Relaxed structures from a DFT study of Fe on Si's site at the Lomer edge dislocation in Si (Fd-3m)

They can include metastable forms and reference structures, such as a clean host or a free molecule. Learned potentials proposed many of the starting structures, and made any amorphous part.

The defect in the dipole's cell (FeSi559, net moment 4 μB), relaxed in r2SCAN:
560
Lattice="19.118 -19.3038 -1.9265 19.1181 19.3038 1.9234 0 0 15.3992" pbc="T T T"
Si 19.142 -17.242 -0.002
Si 21.179 -15.867 -0.002
Si 17.312 -15.844 -0.002
Si 15.878 -11.681 -0.001
Si 19.614 -11.743 -0.002
Si 23.461 -11.736 -0.002
Si 12.096 -11.581 -0.001
Si 21.541 -10.351 -0.002
Si 25.445 -10.375 -0.002
Si 10.187 -10.282 -0.001
Si 14.023 -10.311 -0.001
Si 17.77 -10.321 -0.001
Si 8.273 -6.46 -0.001
Si 12.116 -6.463 -0.001
Si 15.822 -6.313 -0.001
Si 19.533 -6.194 -0.002
Si 23.4 -6.171 -0.002
Si 27.355 -6.044 -0.003
Si 31.278 -6.043 -0.003
Si 10.195 -5.229 -0.001
Si 6.491 -5.011 0
Si 13.901 -5.016 -0.001
Si 17.579 -4.82 -0.001
Si 21.402 -4.808 -0.001
Si 25.296 -4.746 -0.003
Si 33.336 -4.743 -0.003
Si 29.317 -4.581 -0.003
Si 9.008 -1.234 -0.001
Si 11.392 -1.236 0
Si 5.406 -0.757 0.001
Si 14.997 -0.759 0.001
Si 1.529 -0.702 0.001
Si 18.88 -0.702 0.005
Si 22.767 -0.656 0.008
Si 35.89 -0.663 -0.001
Si 26.714 -0.557 -0.02
Si 31.957 -0.553 -0.006
Si 18.832 -18.591 1.923
Si 17.547 -14.489 1.92
Si 21.376 -14.497 1.921
Si 19.507 -13.113 1.921
Si 23.383 -13.139 1.921
Si 15.793 -12.997 1.919
Si 10.192 -9 1.923
Si 14.035 -9.02 1.92
Si 17.776 -8.984 1.923
Si 21.546 -8.959 1.922
Si 25.448 -8.94 1.922
Si 29.315 -8.934 1.922
Si 8.262 -7.734 1.925
Si 12.124 -7.739 1.923
Si 15.882 -7.63 1.923
Si 19.624 -7.563 1.923
Si 23.468 -7.575 1.922
Si 27.377 -7.491 1.922
Si 10.197 -3.984 1.924
Si 6.585 -3.71 1.925
Si 13.811 -3.714 1.924
Si 17.398 -3.46 1.923
Si 21.231 -3.435 1.923
Si 25.184 -3.346 1.922
Si 33.46 -3.346 1.923
Si 29.32 -3.121 1.923
Si 8.51 -2.468 1.924
Si 11.888 -2.471 1.924
Si 4.984 -2.091 1.925
Si 15.414 -2.096 1.923
Si 19.213 -2.057 1.923
Si 23.08 -2.025 1.923
Si 35.562 -2.02 1.922
Si 27.08 -1.898 1.923
Si 31.566 -1.9 1.922
Si 7.935 1.9 1.924
Si 12.477 1.899 1.924
Si 3.913 2.027 1.924
Si 16.519 2.027 1.924
Si 20.46 2.07 1.924
Si 24.418 2.122 1.923
Fe 27.153 2.071 1.922
Si 34.408 2.109 1.922
Si 30.794 2.512 1.923
Si 10.203 3.112 1.924
Si 6.031 3.344 1.924
Si 14.384 3.342 1.924
Si 18.382 3.438 1.924
Si 22.311 3.482 1.924
Si 32.775 3.721 1.922
Si 28.825 3.758 1.922
Si 25.937 3.975 1.923
Si 8.256 7.479 1.924
Si 12.136 7.479 1.924
Si 16.047 7.567 1.924
Si 19.89 7.567 1.924
Si 23.611 7.649 1.923
Si 27.372 7.763 1.923
Si 10.196 8.92 1.924
Si 14.064 8.929 1.924
Si 17.962 8.957 1.924
Si 21.721 9.004 1.923
Si 25.455 9.031 1.923
Si 23.68 13.007 1.923
Si 16.112 13.136 1.924
Si 19.974 13.118 1.924
Si 18.108 14.503 1.924
Si 21.925 14.497 1.923
Si 19.184 -17.247 3.847
Si 21.203 -15.866 3.847
Si 17.371 -15.844 3.847
Si 15.874 -11.684 3.844
Si 19.612 -11.744 3.845
Si 23.461 -11.737 3.846
Si 12.08 -11.602 3.817
Si 21.54 -10.352 3.846
Si 25.445 -10.376 3.847
Si 14.01 -10.325 3.831
Si 17.767 -10.322 3.846
Si 12.117 -6.464 3.848
Si 15.823 -6.313 3.846
Si 19.533 -6.195 3.847
Si 23.401 -6.171 3.847
Si 27.355 -6.044 3.848
Si 31.278 -6.043 3.848
Si 10.196 -5.229 3.849
Si 6.492 -5.011 3.849
Si 13.901 -5.017 3.848
Si 17.579 -4.82 3.847
Si 21.402 -4.808 3.847
Si 25.296 -4.746 3.847
Si 33.336 -4.743 3.848
Si 29.317 -4.582 3.848
Si 9.008 -1.234 3.848
Si 11.393 -1.236 3.848
Si 5.406 -0.757 3.849
Si 14.997 -0.758 3.846
Si 1.529 -0.702 3.848
Si 18.879 -0.704 3.843
Si 22.767 -0.656 3.838
Si 35.889 -0.663 3.845
Si 7.544 0.55 3.849
Si 12.858 0.548 3.848
Si 3.594 0.672 3.849
Si 16.812 0.669 3.848
Si 20.703 0.709 3.848
Si 34.074 0.761 3.848
Si 10.198 4.571 3.849
Si 6.162 4.741 3.848
Si 14.235 4.738 3.848
Si 18.138 4.805 3.846
Si 21.964 4.818 3.848
Si 32.979 5.018 3.839
Si 29.21 5.141 3.777
Si 8.23 6.031 3.848
Si 12.165 6.03 3.848
Si 16.128 6.163 3.847
Si 19.999 6.193 3.843
Si 31.146 6.4 3.811
Si 17.96 10.348 3.849
Si 14.062 10.365 3.849
Si 16.04 11.733 3.849
Si 23.612 11.697 3.849
Si 12.134 11.813 3.849
Si 19.876 11.752 3.849
Si 18.287 15.872 3.849
Si 22.114 15.853 3.849
Si 20.303 17.256 3.848
Si 10.199 -10.269 3.856
Si 8.274 -6.46 3.85
Si 26.713 -0.557 3.866
Si 31.957 -0.554 3.851
Si 24.606 0.755 3.86
Si 28.154 1.246 3.896
Si 30.501 1.232 3.856
Si 25.598 5.107 3.905
Si 23.663 6.361 3.865
Si 27.398 6.523 3.875
Si 21.723 10.335 3.85
Si 25.455 10.311 3.85
Si 18.839 -18.589 5.773
Si 17.566 -14.487 5.772
Si 21.385 -14.496 5.772
Si 19.519 -13.109 5.772
Si 23.389 -13.138 5.772
Si 15.815 -12.992 5.773
Si 10.199 -8.994 5.78
Si 14.031 -9.029 5.759
Si 17.775 -8.986 5.771
Si 21.545 -8.96 5.771
Si 25.447 -8.941 5.772
Si 29.315 -8.935 5.772
Si 8.264 -7.734 5.776
Si 12.13 -7.734 5.776
Si 15.878 -7.636 5.766
Si 19.623 -7.564 5.771
Si 23.467 -7.576 5.771
Si 27.377 -7.492 5.772
Si 10.198 -3.983 5.773
Si 6.585 -3.709 5.773
Si 13.812 -3.713 5.771
Si 17.397 -3.46 5.771
Si 21.232 -3.43 5.768
Si 25.172 -3.355 5.777
Si 33.46 -3.345 5.774
Si 29.322 -3.126 5.778
Si 8.51 -2.468 5.773
Si 11.888 -2.47 5.773
Si 4.984 -2.089 5.774
Si 15.414 -2.093 5.771
Si 19.211 -2.053 5.77
Si 23.08 -2.016 5.769
Si 35.56 -2.016 5.771
Si 27.076 -1.922 5.785
Si 31.563 -1.901 5.776
Si 7.937 1.899 5.773
Si 12.459 1.897 5.773
Si 3.929 2.025 5.774
Si 16.468 2.022 5.772
Si 20.329 2.052 5.771
Si 24.127 2.098 5.772
Si 34.503 2.098 5.77
Si 27.62 2.459 5.803
Si 30.985 2.483 5.77
Si 10.198 3.11 5.773
Si 6.038 3.344 5.773
Si 14.357 3.341 5.773
Si 18.31 3.435 5.772
Si 22.138 3.458 5.772
Si 25.714 3.727 5.777
Si 32.908 3.724 5.77
Si 29.288 3.993 5.766
Si 8.256 7.479 5.773
Si 12.137 7.478 5.773
Si 16.048 7.566 5.772
Si 19.892 7.563 5.771
Si 23.607 7.656 5.792
Si 27.385 7.786 5.796
Si 10.196 8.919 5.773
Si 14.064 8.928 5.773
Si 17.964 8.954 5.772
Si 21.718 9.007 5.78
Si 25.454 9.034 5.78
Si 23.68 13.008 5.774
Si 16.112 13.136 5.774
Si 19.974 13.118 5.775
Si 18.108 14.503 5.774
Si 21.925 14.498 5.774
Si 19.189 -17.246 7.698
Si 21.207 -15.865 7.698
Si 17.378 -15.841 7.698
Si 15.885 -11.679 7.699
Si 19.618 -11.742 7.697
Si 23.463 -11.736 7.697
Si 12.117 -11.557 7.699
Si 21.544 -10.35 7.697
Si 25.446 -10.376 7.697
Si 10.194 -10.282 7.699
Si 14.04 -10.294 7.699
Si 17.775 -10.319 7.699
Si 8.276 -6.457 7.699
Si 12.123 -6.458 7.698
Si 15.817 -6.323 7.697
Si 19.532 -6.195 7.695
Si 23.395 -6.176 7.698
Si 27.353 -6.047 7.698
Si 31.278 -6.046 7.699
Si 10.199 -5.228 7.698
Si 6.492 -5.009 7.698
Si 13.905 -5.012 7.697
Si 17.574 -4.825 7.696
Si 21.4 -4.806 7.694
Si 25.289 -4.754 7.699
Si 33.336 -4.745 7.698
Si 29.317 -4.586 7.7
Si 9.007 -1.236 7.698
Si 11.39 -1.238 7.699
Si 5.408 -0.757 7.699
Si 14.986 -0.762 7.697
Si 1.533 -0.703 7.699
Si 18.859 -0.711 7.697
Si 22.735 -0.668 7.697
Si 35.895 -0.664 7.697
Si 26.673 -0.559 7.7
Si 31.954 -0.544 7.697
Si 7.545 0.55 7.699
Si 12.851 0.548 7.698
Si 3.598 0.673 7.699
Si 16.796 0.669 7.698
Si 20.67 0.709 7.698
Si 24.545 0.763 7.699
Si 34.086 0.768 7.697
Si 28.12 1.236 7.718
Si 30.498 1.247 7.697
Si 10.197 4.57 7.698
Si 6.165 4.741 7.698
Si 14.227 4.738 7.698
Si 18.123 4.806 7.697
Si 21.938 4.817 7.697
Si 25.609 5.034 7.698
Si 33.005 5.025 7.695
Si 29.303 5.235 7.696
Si 8.231 6.031 7.698
Si 12.162 6.031 7.698
Si 16.12 6.165 7.698
Si 19.986 6.196 7.698
Si 23.681 6.32 7.7
Si 27.392 6.483 7.7
Si 31.219 6.471 7.695
Si 17.96 10.347 7.698
Si 21.721 10.338 7.704
Si 25.456 10.314 7.704
Si 14.062 10.363 7.698
Si 16.04 11.731 7.698
Si 23.611 11.698 7.7
Si 12.134 11.812 7.699
Si 19.874 11.753 7.701
Si 18.285 15.876 7.697
Si 22.113 15.855 7.697
Si 20.302 17.259 7.697
Si 18.839 -18.589 9.623
Si 17.566 -14.486 9.624
Si 21.385 -14.496 9.623
Si 19.52 -13.109 9.623
Si 23.389 -13.138 9.622
Si 15.814 -12.992 9.624
Si 10.2 -8.993 9.617
Si 14.032 -9.027 9.637
Si 17.776 -8.983 9.625
Si 21.544 -8.962 9.623
Si 25.446 -8.942 9.623
Si 29.315 -8.936 9.623
Si 8.264 -7.733 9.622
Si 12.13 -7.733 9.621
Si 15.879 -7.633 9.631
Si 19.624 -7.561 9.624
Si 23.465 -7.579 9.623
Si 27.376 -7.494 9.623
Si 10.197 -3.984 9.624
Si 6.584 -3.709 9.624
Si 13.81 -3.714 9.625
Si 17.391 -3.464 9.621
Si 21.222 -3.438 9.622
Si 25.165 -3.354 9.622
Si 33.459 -3.344 9.622
Si 29.315 -3.121 9.622
Si 8.508 -2.468 9.623
Si 11.887 -2.471 9.624
Si 4.984 -2.09 9.624
Si 15.409 -2.094 9.623
Si 19.203 -2.058 9.622
Si 23.065 -2.024 9.622
Si 35.562 -2.017 9.622
Si 27.06 -1.909 9.622
Si 31.563 -1.896 9.622
Si 7.938 1.899 9.624
Si 12.456 1.897 9.624
Si 3.931 2.025 9.624
Si 16.461 2.022 9.623
Si 20.318 2.053 9.623
Si 24.113 2.099 9.623
Si 34.51 2.101 9.621
Si 27.614 2.475 9.622
Si 30.995 2.479 9.622
Si 10.196 3.11 9.624
Si 6.04 3.344 9.624
Si 14.352 3.342 9.624
Si 18.302 3.437 9.623
Si 22.126 3.46 9.623
Si 25.701 3.731 9.622
Si 32.914 3.726 9.622
Si 29.301 3.989 9.622
Si 8.257 7.478 9.624
Si 12.136 7.478 9.624
Si 16.045 7.567 9.624
Si 19.887 7.564 9.623
Si 23.614 7.634 9.623
Si 27.38 7.758 9.623
Si 10.196 8.919 9.624
Si 14.063 8.928 9.623
Si 17.961 8.956 9.624
Si 21.724 8.995 9.623
Si 25.456 9.022 9.623
Si 23.679 13.012 9.622
Si 16.112 13.134 9.624
Si 19.971 13.122 9.623
Si 18.106 14.506 9.623
Si 21.923 14.501 9.623
Si 19.184 -17.247 11.549
Si 21.203 -15.866 11.548
Si 17.371 -15.843 11.548
Si 19.612 -11.744 11.55
Si 23.46 -11.737 11.548
Si 21.54 -10.352 11.549
Si 25.444 -10.376 11.548
Si 10.199 -10.269 11.542
Si 17.768 -10.321 11.55
Si 8.274 -6.46 11.548
Si 12.117 -6.463 11.55
Si 19.534 -6.192 11.55
Si 23.396 -6.175 11.546
Si 27.353 -6.046 11.546
Si 31.278 -6.046 11.545
Si 10.196 -5.229 11.549
Si 6.491 -5.01 11.549
Si 25.29 -4.753 11.545
Si 33.336 -4.744 11.546
Si 29.317 -4.586 11.544
Si 9.007 -1.236 11.549
Si 11.389 -1.238 11.549
Si 5.408 -0.758 11.55
Si 14.987 -0.761 11.549
Si 1.533 -0.703 11.55
Si 18.859 -0.712 11.548
Si 22.735 -0.668 11.548
Si 35.894 -0.663 11.547
Si 26.673 -0.559 11.545
Si 31.954 -0.544 11.547
Si 7.544 0.55 11.549
Si 12.851 0.548 11.549
Si 3.598 0.673 11.55
Si 16.796 0.669 11.548
Si 20.67 0.708 11.547
Si 24.544 0.763 11.546
Si 34.086 0.768 11.546
Si 28.12 1.235 11.526
Si 30.498 1.247 11.548
Si 10.197 4.57 11.549
Si 6.165 4.741 11.549
Si 14.227 4.738 11.549
Si 18.123 4.806 11.55
Si 21.938 4.817 11.549
Si 25.609 5.034 11.546
Si 33.005 5.025 11.549
Si 29.302 5.235 11.548
Si 8.231 6.031 11.549
Si 12.162 6.03 11.549
Si 16.12 6.165 11.549
Si 19.986 6.196 11.549
Si 23.681 6.32 11.546
Si 27.392 6.482 11.545
Si 31.219 6.471 11.549
Si 17.96 10.347 11.549
Si 21.721 10.339 11.541
Si 25.456 10.314 11.542
Si 14.063 10.362 11.549
Si 16.04 11.731 11.549
Si 23.611 11.699 11.545
Si 12.135 11.809 11.549
Si 19.874 11.754 11.546
Si 18.286 15.874 11.549
Si 22.114 15.855 11.548
Si 20.303 17.258 11.548
Si 15.875 -11.683 11.553
Si 12.08 -11.601 11.58
Si 14.011 -10.325 11.565
Si 15.823 -6.311 11.551
Si 13.901 -5.015 11.55
Si 17.58 -4.817 11.55
Si 21.401 -4.804 11.551
Si 27.62 2.459 13.441
Si 27.385 7.787 13.448
Si 18.832 -18.591 13.473
Si 17.547 -14.489 13.476
Si 21.375 -14.497 13.474
Si 19.507 -13.113 13.474
Si 23.383 -13.139 13.473
Si 15.793 -12.997 13.477
Si 10.192 -9 13.474
Si 14.035 -9.02 13.477
Si 17.776 -8.984 13.474
Si 21.546 -8.959 13.473
Si 25.447 -8.94 13.472
Si 29.315 -8.934 13.472
Si 8.262 -7.734 13.473
Si 12.124 -7.738 13.474
Si 15.882 -7.63 13.474
Si 19.624 -7.563 13.473
Si 23.467 -7.575 13.473
Si 27.377 -7.492 13.472
Si 10.197 -3.983 13.474
Si 6.585 -3.71 13.474
Si 13.811 -3.713 13.475
Si 17.399 -3.457 13.476
Si 21.232 -3.429 13.477
Si 25.173 -3.355 13.467
Si 33.46 -3.345 13.471
Si 29.322 -3.126 13.466
Si 8.509 -2.468 13.474
Si 11.887 -2.47 13.475
Si 4.984 -2.09 13.475
Si 15.413 -2.093 13.474
Si 19.213 -2.05 13.477
Si 23.08 -2.015 13.477
Si 35.561 -2.017 13.472
Si 27.077 -1.922 13.459
Si 31.563 -1.901 13.468
Si 7.937 1.899 13.474
Si 12.459 1.897 13.475
Si 3.929 2.025 13.475
Si 16.468 2.022 13.475
Si 20.329 2.052 13.474
Si 24.127 2.097 13.474
Si 34.503 2.099 13.472
Si 30.985 2.483 13.475
Si 10.198 3.11 13.475
Si 6.038 3.344 13.474
Si 14.357 3.341 13.475
Si 18.31 3.435 13.475
Si 22.138 3.458 13.474
Si 25.714 3.727 13.467
Si 32.907 3.724 13.474
Si 29.288 3.993 13.479
Si 8.256 7.478 13.474
Si 12.137 7.477 13.475
Si 16.048 7.565 13.475
Si 19.892 7.563 13.475
Si 23.607 7.656 13.453
Si 10.196 8.918 13.474
Si 14.064 8.927 13.475
Si 17.964 8.954 13.476
Si 21.718 9.007 13.465
Si 25.454 9.034 13.466
Si 23.68 13.008 13.471
Si 16.112 13.136 13.473
Si 19.974 13.118 13.473
Si 18.108 14.504 13.473
Si 21.925 14.499 13.473
Si 28.154 1.245 15.347
Si 25.598 5.107 15.339
Si 7.543 0.55 15.399
Si 12.858 0.547 15.399
Si 3.594 0.672 15.399
Si 16.812 0.669 15.399
Si 20.704 0.71 15.398
Si 24.606 0.755 15.386
Si 34.074 0.761 15.395
Si 30.501 1.232 15.388
Si 10.198 4.571 15.399
Si 6.162 4.741 15.399
Si 14.235 4.738 15.4
Si 18.138 4.805 15.401
Si 21.964 4.818 15.398
Si 32.979 5.019 15.405
Si 8.23 6.031 15.399
Si 12.165 6.03 15.4
Si 16.128 6.163 15.401
Si 19.999 6.194 15.404
Si 23.663 6.361 15.38
Si 31.146 6.4 15.432
Si 27.398 6.523 15.37
Si 17.96 10.348 15.398
Si 21.723 10.336 15.395
Si 25.455 10.311 15.395
Si 14.062 10.364 15.398
Si 16.04 11.732 15.398
Si 23.612 11.697 15.396
Si 12.134 11.813 15.398
Si 19.876 11.752 15.397
Si 18.286 15.874 15.399
Si 22.114 15.854 15.398
Si 20.302 17.258 15.399
Si 29.209 5.141 15.467
